Relaxed point defects in Nb3B2 (P4/mbm)

Each is one defect in a periodic cell, named by the atoms that it adds and removes. Nearby atoms may have rearranged, and its site needn't be the most stable one. Unless it was free, the lattice is the bulk crystal's, which may come from another functional.

One interstitial N atom (B32NNb48), relaxed in PBEsol with the lattice free:
81
Lattice="-6.1669 -6.1669 -6.5846 -6.1669 6.1669 -6.5845 6.1669 6.1669 -6.5845" pbc="T T T"
B -6.81 3.736 -16.485
B -3.742 5.519 -16.464
Nb -6.157 6.171 -16.476
Nb -3.083 9.248 -16.193
Nb -7.235 1.962 -14.859
Nb -5.062 4.179 -14.828
Nb -1.986 5.06 -14.813
Nb -4.202 7.233 -14.782
Nb -9.25 3.081 -13.447
Nb -12.324 0.004 -13.165
Nb -6.173 0.008 -13.165
B -8.589 0.631 -13.224
B -2.43 0.667 -13.16
B -5.521 2.422 -13.177
Nb -3.083 3.081 -13.171
B -6.8 3.742 -13.224
B -0.646 3.74 -13.177
B -3.737 5.495 -13.16
B -2.428 6.808 -13.156
B -0.643 9.903 -13.156
Nb -3.083 9.248 -13.145
Nb -8.158 -1.086 -11.528
Nb -1.974 -1.092 -11.528
Nb -10.314 1.125 -11.528
Nb -4.191 1.111 -11.528
Nb -7.294 2.018 -11.528
Nb -1.083 1.989 -11.528
N -9.25 3.081 -11.528
Nb 1.127 4.145 -11.528
Nb -5.083 4.173 -11.528
Nb -1.975 5.052 -11.528
Nb -4.193 7.255 -11.528
Nb -1.09 8.139 -11.528
Nb 1.113 10.356 -11.528
B -6.836 -2.432 -9.897
B -3.738 -0.645 -9.9
Nb -6.173 0.008 -9.892
B -2.43 0.667 -9.897
B -5.521 2.422 -9.88
Nb -3.083 3.081 -9.885
B -0.646 3.74 -9.88
B -3.737 5.495 -9.896
Nb 0.007 6.155 -9.892
B -2.428 6.808 -9.9
B 0.67 8.595 -9.896
Nb -3.083 9.248 -9.911
B -8.589 0.631 -9.833
B 0.633 2.42 -9.833
B -6.8 3.742 -9.833
B 2.422 5.532 -9.833
Nb -5.098 -1.967 -8.274
Nb -1.964 -1.071 -8.274
Nb -4.202 7.233 -8.274
Nb -7.272 -4.183 -8.244
Nb -4.181 1.103 -8.244
Nb -7.235 1.962 -8.197
Nb -1.105 1.984 -8.228
Nb -5.062 4.179 -8.228
Nb 1.069 4.2 -8.197
Nb -1.986 5.06 -8.244
Nb 4.203 5.096 -8.197
Nb 1.986 7.27 -8.228
B -5.534 -3.747 -6.639
B -3.744 -0.635 -6.639
Nb -6.16 -0.012 -6.58
Nb -0.01 -0.009 -6.58
B -2.424 0.644 -6.592
B -5.497 2.428 -6.575
B 0.643 2.426 -6.572
Nb -3.083 3.081 -6.586
B -0.669 3.735 -6.575
B -3.742 5.519 -6.592
B 2.429 5.522 -6.572
Nb -2.02 -1.129 -4.944
Nb -4.175 1.081 -4.944
Nb -1.113 1.973 -4.944
Nb 1.09 4.191 -4.944
Nb -0.01 -0.009 -3.307
B -2.424 0.644 -3.295
B 0.643 2.426 -3.316
Nb -3.083 3.081 -3.301
